Relaxed surfaces of TlAsCu2S4 (I-42m)

Miller indices refer to the conventional cell with roughly a = 6.3 Å, c = 8.3 Å. A slab's termination, or an adsorbate's site, needn't be the most stable one. Unless it was free, the lattice is the bulk crystal's, which may come from another functional.

A (301) slab (6 As, 12 Cu, 24 S and 6 Tl atoms), relaxed in r2SCAN+rVV10 with the first 19 atoms held:
48
Lattice="6.2211 0 0 3.1106 13.2337 0 0 0 27.5062" pbc="T T F"
S 4.988 1.112 11.613
Tl 6.221 6.873 11.737
S 4.988 12.634 11.862
S 1.233 3.719 12.244
Cu 3.111 8.957 12.241
As 6.221 11.04 12.745
S 4.344 5.128 13.247
Cu 3.111 13.124 13.249
S 4.988 9.447 13.629
Tl 3.111 1.974 13.753
S 1.877 7.735 13.877
Cu 6.221 4.058 14.257
S 7.455 12.054 14.259
As 3.111 6.142 14.761
S 1.233 0.229 15.262
Cu 6.221 8.225 15.265
S 1.877 4.548 15.645
Tl 3.111 10.309 15.769
S 4.988 2.836 15.893
Tl 3.062 4.134 7.387
S 4.718 6.869 7.416
S 7.765 8.837 7.829
As 3.141 7.672 8.685
Cu 6.079 5.894 8.988
S 1.568 1.901 9.25
Tl 3.169 11.875 9.495
S 2.059 5.851 9.558
Cu 6.453 9.048 9.674
S 4.884 4.134 9.792
S 4.261 8.912 10.204
As 6.309 2.675 10.681
Cu 2.961 1.035 10.762
Cu 3.144 4.699 11.319
S 7.623 10.164 11.254
S 4.526 7.02 16.206
Cu 6.354 12.444 16.29
Cu 2.95 2.89 16.726
As 6.293 1.249 16.849
S 7.399 8.269 17.252
Cu 3.364 8.114 17.829
S 7.994 13.08 17.784
S 5.146 11.239 17.882
S 1.544 2.049 18.214
Tl 6.3 5.502 18.23
Cu 2.966 11.31 18.537
As 6.285 9.535 18.803
S 4.75 8.234 19.619
S 7.894 10.2 20.043

A (301) slab (12 As, 24 Cu, 48 S and 12 Tl atoms), relaxed in r2SCAN+rVV10 with the first 38 atoms held:
96
Lattice="12.4423 0 0 3.1106 13.2337 0 0 0 26.4937" pbc="T T F"
S 4.988 10.909 11.107
S 11.209 10.909 11.107
Tl 3.111 3.436 11.231
Tl 9.332 3.436 11.231
S 8.098 9.197 11.355
S 14.319 9.197 11.355
S 4.344 0.282 11.737
S 10.565 0.282 11.737
Cu 6.221 5.52 11.735
Cu 12.442 5.52 11.735
As 3.111 7.604 12.239
As 9.332 7.604 12.239
S 1.233 1.692 12.741
S 7.455 1.692 12.741
Cu 6.221 9.688 12.743
Cu 12.442 9.688 12.743
S 1.877 6.011 13.123
S 8.098 6.011 13.123
Tl 3.111 11.771 13.247
Tl 9.332 11.771 13.247
S 4.988 4.299 13.371
S 11.209 4.299 13.371
Cu 3.111 0.621 13.751
Cu 9.332 0.621 13.751
S 4.344 8.618 13.753
S 10.565 8.618 13.753
As 6.221 2.705 14.255
As 12.442 2.705 14.255
Cu 3.111 4.789 14.759
Cu 9.332 4.789 14.759
S 7.455 10.027 14.756
S 13.676 10.027 14.756
S 4.988 1.112 15.138
S 11.209 1.112 15.138
Tl 6.221 6.873 15.262
Tl 12.442 6.873 15.262
S 4.988 12.634 15.387
S 11.209 12.634 15.387
Tl 0.095 0.03 6.96
S 10.647 5.321 7.458
S 4.476 5.48 7.474
S 3.815 10.184 7.699
S 10.087 10.789 7.832
As 12.491 4.219 7.893
As 6.282 4.303 7.939
S 9.212 8.938 7.96
S 14.35 10.899 8.143
Tl 12.213 8.097 8.357
Tl 6.055 8.108 8.52
Cu 3.414 1.861 8.912
Cu 9.546 1.9 8.924
S 11.643 2.339 8.976
S 7.867 0.598 9.29
S 5.353 2.679 9.28
Cu 3.188 5.668 9.277
Cu 9.478 5.707 9.293
S 1.79 0.519 9.351
S 13.473 5.334 9.666
S 7.304 5.477 9.667
Cu 9.606 10.034 9.861
Cu 3.267 10.27 9.857
As 6.505 12.275 10.044
As 12.571 12.409 10.021
Cu 12.51 1.24 10.823
Cu 6.277 1.263 10.822
S 4.503 6.72 10.783
S 10.767 6.748 10.794
S 1.41 3.579 15.711
S 7.637 3.575 15.701
Cu 3.177 9.06 15.669
Cu 9.389 9.062 15.67
As 6.359 11.14 16.472
As 12.717 11.262 16.453
Cu 6.383 0.046 16.638
Cu 0.266 0.259 16.631
S 4.166 4.865 16.829
S 10.381 4.935 16.831
S 11.1 9.792 17.137
Cu 6.333 4.632 17.189
Cu 12.549 4.619 17.222
S 2.234 7.679 17.214
S 4.773 9.709 17.205
S 8.538 7.923 17.515
Cu 6.447 8.4 17.57
Cu 12.725 8.457 17.585
Tl 9.141 2.257 18.011
Tl 2.857 2.196 18.137
S 8.149 12.661 18.363
S 12.28 1.328 18.532
As 3.171 6.059 18.55
As 9.379 6.044 18.606
S 3.852 12.727 18.659
S 6.96 0.113 18.793
S 1.344 4.931 19.042
S 7.546 4.905 19.018
Tl 9.415 10.268 19.528

A (101) slab (3 As, 6 Cu, 12 S and 3 Tl atoms), relaxed in r2SCAN+rVV10 with the first 8 atoms held:
24
Lattice="6.2211 0 0 3.1106 5.2971 0 0 0 28.7748" pbc="T T F"
Tl 3.111 1.644 12.236
S 4.344 4.753 12.968
Cu 6.221 3.379 13.494
S 4.988 1.627 14.543
As 3.111 5.115 14.753
S 8.098 3.305 14.964
Cu 3.111 1.553 16.012
S 1.233 0.179 16.539
Tl 6.163 0.353 7.123
S 7.97 3.048 8.119
Cu 2.984 1.516 9.226
S 4.82 4.952 9.373
As 6.343 3.302 9.641
S 5.153 1.32 9.701
Cu 3.092 4.969 11.045
S 7.325 3.834 11.559
Tl 6.412 3.353 17.518
S 4.298 1.206 17.864
Cu 3.522 5.123 18.64
As 3.412 1.699 19.826
S 2.255 3.62 19.849
S 1.983 0.071 20.286
Cu 6.288 3.476 20.378
S 5.115 1.749 21.138

A (001) slab (6 As, 12 Cu, 24 S and 6 Tl atoms), relaxed in r2SCAN+rVV10 with the first 20 atoms held:
48
Lattice="6.2211 0 0 0 12.4423 0 0 0 27.263" pbc="T T F"
As 0 0 11.488
Tl 3.111 3.111 11.488
As 0 6.221 11.488
Tl 3.111 9.332 11.488
S 4.988 1.233 12.829
S 1.233 4.988 12.829
S 4.988 7.455 12.829
S 1.233 11.209 12.829
Cu 3.111 0 13.631
Cu 0 3.111 13.631
Cu 3.111 6.221 13.631
Cu 0 9.332 13.631
S 1.877 1.877 14.434
S 4.344 4.344 14.434
S 1.877 8.098 14.434
S 4.344 10.565 14.434
Tl 0 0 15.775
As 3.111 3.111 15.775
Tl 0 6.221 15.775
As 3.111 9.332 15.775
S 1.154 9.805 7.482
Tl 6.113 0.087 7.586
As 3.365 9.94 7.596
S 3.587 2.742 8.161
S 2.163 4.264 8.323
S 4.184 8.063 8.645
Cu 0.115 8.431 8.829
Cu 2.865 0.9 9.098
Cu 3.122 6.109 9.217
S 3.86 11.423 9.266
Cu 0.404 3.634 9.504
S 0.985 1.557 10.132
S 5.005 4.993 10.146
S 1.426 7.335 10.208
S 4.335 1.889 17.119
S 1.69 4.228 17.057
S 2.126 10.89 17.129
Cu 2.718 0.523 17.752
Cu 6.219 2.998 18.045
S 5.476 8.316 18.03
Cu 0.259 10.232 18.188
Cu 3.006 5.312 18.439
S 5.157 4.947 18.63
S 0.959 1.155 18.934
S 5.758 12.077 19.118
As 5.976 6.822 19.685
Tl 3.203 9.416 19.68
S 1.968 6.684 19.789
